Relaxed surfaces of MnPt4Zn3 (I4/mmm)

Miller indices refer to the conventional cell with roughly a = 4.1 Å, c = 14.3 Å. A slab's termination, or an adsorbate's site, needn't be the most stable one. Unless it was free, the lattice is the bulk crystal's, which may come from another functional.

A (114) slab (10 Mn, 40 Pt and 30 Zn atoms), relaxed in r2SCAN:
80
Lattice="5.7203 0 0 0 18.0888 0 0 0 23.174" pbc="T T F"
Zn 0 1.934 7.102
Mn 2.86 1.952 7.073
Zn 2.86 6.439 7.075
Zn 0 6.482 7.071
Mn 0 10.996 7.073
Zn 2.86 10.979 7.102
Zn 0 15.484 7.075
Zn 2.86 15.527 7.071
Pt 1.442 8.717 7.223
Pt 4.278 8.717 7.223
Pt 1.418 17.762 7.223
Pt 4.303 17.762 7.223
Pt 1.411 4.238 7.282
Pt 4.309 4.238 7.282
Pt 1.449 13.282 7.282
Pt 4.271 13.282 7.282
Mn 0 0.01 9.371
Zn 2.86 0.015 9.372
Pt 1.435 2.268 9.385
Pt 4.285 2.268 9.385
Zn 0 4.525 9.408
Zn 2.86 4.54 9.389
Pt 1.427 6.764 9.361
Pt 4.293 6.764 9.361
Zn 0 9.059 9.372
Mn 2.86 9.054 9.371
Pt 1.425 11.313 9.385
Pt 4.295 11.313 9.385
Zn 0 13.585 9.389
Zn 2.86 13.569 9.408
Pt 1.433 15.808 9.361
Pt 4.288 15.808 9.361
Pt 1.428 0.472 11.6
Pt 4.292 0.472 11.6
Zn 0 2.716 11.588
Zn 2.86 2.711 11.587
Pt 1.432 4.955 11.574
Pt 4.289 4.955 11.574
Mn 0 7.235 11.587
Zn 2.86 7.235 11.587
Pt 1.432 9.516 11.6
Pt 4.289 9.516 11.6
Zn 0 11.755 11.587
Zn 2.86 11.76 11.588
Pt 1.428 13.999 11.574
Pt 4.292 13.999 11.574
Zn 0 16.28 11.587
Mn 2.86 16.28 11.587
Zn 0 0.886 13.785
Zn 2.86 0.902 13.766
Pt 1.425 3.158 13.789
Pt 4.295 3.158 13.789
Zn 0 5.412 13.802
Mn 2.86 5.417 13.803
Pt 1.427 7.707 13.813
Pt 4.293 7.707 13.813
Zn 0 9.946 13.766
Zn 2.86 9.931 13.785
Pt 1.435 12.203 13.789
Pt 4.285 12.203 13.789
Mn 0 14.461 13.803
Zn 2.86 14.456 13.802
Pt 1.433 16.751 13.813
Pt 4.288 16.751 13.813
Pt 1.449 1.189 15.892
Pt 4.271 1.189 15.892
Pt 1.411 10.233 15.892
Pt 4.309 10.233 15.892
Pt 1.442 5.754 15.951
Pt 4.278 5.754 15.951
Pt 1.418 14.798 15.951
Pt 4.303 14.798 15.951
Mn 0 3.475 16.101
Zn 2.86 3.492 16.072
Zn 0 7.989 16.103
Zn 2.86 8.032 16.099
Zn 0 12.537 16.072
Mn 2.86 12.519 16.101
Zn 2.86 17.033 16.103
Zn 0 17.076 16.099

A (116) slab (12 Mn, 48 Pt and 36 Zn atoms, net moment 0.4 μB), relaxed in r2SCAN:
96
Lattice="5.7203 0 0 0 22.1543 0 0 0 25.1474" pbc="T T F"
Zn 0 0.697 7.35
Zn 2.86 0.699 7.368
Pt 1.431 2.754 7.69
Pt 4.289 2.754 7.69
Pt 1.415 13.445 7.832
Pt 4.305 13.445 7.832
Zn 0 4.895 7.911
Mn 2.86 4.936 7.865
Zn 0 15.589 8.138
Mn 2.86 15.571 8.161
Pt 1.407 6.965 8.606
Pt 4.313 6.965 8.606
Pt 1.419 17.722 8.731
Pt 4.301 17.722 8.731
Zn 0 9.113 8.782
Zn 2.86 9.072 8.793
Zn 2.86 19.846 8.84
Zn 0 19.865 8.821
Pt 1.427 21.974 9.297
Pt 4.293 21.974 9.297
Pt 1.437 11.135 9.432
Pt 4.284 11.135 9.432
Mn 0 2.189 9.798
Zn 2.86 2.191 9.81
Mn 0 13.335 9.969
Zn 2.86 13.322 9.975
Pt 1.436 4.445 10.189
Pt 4.284 4.445 10.189
Pt 1.435 15.516 10.529
Pt 4.285 15.516 10.529
Zn 0 6.657 10.72
Zn 2.86 6.672 10.699
Zn 0 17.713 10.889
Zn 2.86 17.732 10.883
Pt 1.426 8.881 11.142
Pt 4.294 8.881 11.142
Pt 1.426 19.913 11.245
Pt 4.294 19.913 11.245
Zn 0 22.138 11.619
Mn 2.86 22.134 11.617
Zn 0 11.085 11.706
Mn 2.86 11.073 11.705
Pt 1.43 2.209 12.042
Pt 4.29 2.209 12.042
Pt 1.427 13.288 12.248
Pt 4.294 13.288 12.248
Zn 0 4.439 12.405
Zn 2.86 4.434 12.406
Zn 0 15.505 12.742
Zn 2.86 15.499 12.743
Pt 1.433 6.65 12.899
Pt 4.287 6.65 12.899
Pt 1.43 17.729 13.105
Pt 4.29 17.729 13.105
Mn 0 8.865 13.442
Zn 2.86 8.854 13.441
Mn 0 19.959 13.53
Zn 2.86 19.954 13.528
Pt 1.434 0.025 13.903
Pt 4.286 0.025 13.903
Pt 1.434 11.058 14.006
Pt 4.287 11.058 14.006
Zn 0 2.207 14.264
Zn 2.86 2.225 14.258
Zn 0 13.267 14.448
Zn 2.86 13.282 14.428
Pt 1.425 4.422 14.619
Pt 4.295 4.422 14.619
Pt 1.424 15.493 14.959
Pt 4.296 15.493 14.959
Zn 0 6.616 15.173
Mn 2.86 6.603 15.178
Zn 0 17.748 15.338
Mn 2.86 17.75 15.349
Pt 1.424 8.803 15.715
Pt 4.297 8.803 15.715
Pt 1.433 20.119 15.85
Pt 4.287 20.119 15.85
Zn 0 0.093 16.307
Zn 2.86 0.074 16.326
Pt 1.441 2.216 16.416
Pt 4.279 2.216 16.416
Zn 2.86 10.826 16.366
Zn 0 10.866 16.354
Pt 1.453 12.973 16.541
Pt 4.267 12.973 16.541
Zn 2.86 4.35 17.009
Mn 0 4.368 16.987
Zn 2.86 15.043 17.236
Pt 1.445 6.493 17.315
Pt 4.275 6.493 17.315
Mn 0 15.003 17.283
Pt 1.429 17.184 17.457
Pt 4.291 17.184 17.457
Zn 0 19.239 17.779
Zn 2.86 19.241 17.798

A (001) slab (4 Mn, 16 Pt and 12 Zn atoms), relaxed in r2SCAN:
32
Lattice="5.7203 0 0 0 5.7203 0 0 0 28.3096" pbc="T T F"
Zn 0 0 7.458
Zn 2.86 0 7.465
Pt 1.421 1.509 8.901
Pt 4.299 1.509 8.901
Pt 1.421 4.211 8.901
Pt 4.299 4.211 8.901
Zn 0 0 10.61
Mn 2.86 0 10.59
Mn 0 2.86 10.699
Zn 2.86 2.86 10.681
Pt 1.433 1.415 12.429
Pt 4.287 1.415 12.429
Pt 1.433 4.305 12.429
Pt 4.287 4.305 12.429
Zn 0 2.86 14.147
Zn 2.86 2.86 14.131
Zn 0 0 14.163
Zn 2.86 0 14.179
Pt 1.433 1.445 15.881
Pt 4.287 1.445 15.881
Pt 1.433 4.275 15.881
Pt 4.287 4.275 15.881
Mn 0 0 17.611
Zn 2.86 0 17.629
Zn 0 2.86 17.7
Mn 2.86 2.86 17.72
Pt 1.421 1.351 19.409
Pt 4.299 1.351 19.409
Pt 1.421 4.37 19.409
Pt 4.299 4.37 19.409
Zn 2.86 2.86 20.845
Zn 0 2.86 20.852

A (112) slab (8 Mn, 32 Pt and 24 Zn atoms), relaxed in r2SCAN:
64
Lattice="5.7203 0 0 0 15.1341 0 0 0 24.8718" pbc="T T F"
Mn 2.86 8.583 7.206
Zn 0 8.53 7.285
Pt 1.431 6.518 7.922
Pt 4.289 6.518 7.922
Pt 1.439 13.913 7.909
Pt 4.281 13.913 7.909
Zn 2.86 4.38 8.347
Zn 0 11.842 8.347
Zn 0 4.369 8.351
Zn 2.86 11.842 8.388
Pt 1.427 9.795 9.052
Pt 4.293 9.795 9.052
Pt 1.433 2.408 9.216
Pt 4.288 2.408 9.216
Mn 0 0.152 9.596
Zn 2.86 0.208 9.559
Mn 0 7.585 9.872
Zn 2.86 7.605 9.868
Pt 1.432 5.362 10.487
Pt 4.288 5.362 10.487
Pt 1.429 12.995 10.461
Pt 4.291 12.995 10.461
Zn 2.86 10.819 11.043
Zn 0 10.835 11.051
Zn 0 3.264 11.198
Zn 2.86 3.259 11.201
Pt 1.431 1.037 11.712
Pt 4.289 1.037 11.712
Pt 1.431 8.724 11.826
Pt 4.29 8.724 11.826
Mn 2.86 6.505 12.448
Zn 0 14.041 12.419
Mn 2.86 14.034 12.424
Zn 0 6.498 12.453
Pt 1.431 11.816 13.046
Pt 4.29 11.816 13.046
Pt 1.431 4.368 13.159
Pt 4.289 4.368 13.159
Zn 0 2.141 13.674
Zn 2.86 2.146 13.67
Zn 0 9.704 13.82
Zn 2.86 9.72 13.828
Pt 1.432 0.043 14.385
Pt 4.288 0.043 14.385
Pt 1.43 7.545 14.411
Pt 4.291 7.545 14.411
Zn 2.86 12.934 15.004
Mn 0 12.954 15
Zn 2.86 5.197 15.313
Mn 0 5.253 15.275
Pt 1.433 2.997 15.656
Pt 4.288 2.997 15.656
Pt 1.427 10.744 15.819
Pt 4.293 10.744 15.819
Zn 0 1.036 16.521
Zn 2.86 1.025 16.525
Zn 0 8.697 16.524
Zn 2.86 8.697 16.483
Pt 1.431 14.021 16.95
Pt 4.289 14.021 16.95
Pt 1.439 6.626 16.963
Pt 4.281 6.626 16.963
Zn 0 12.008 17.586
Mn 2.86 11.955 17.666
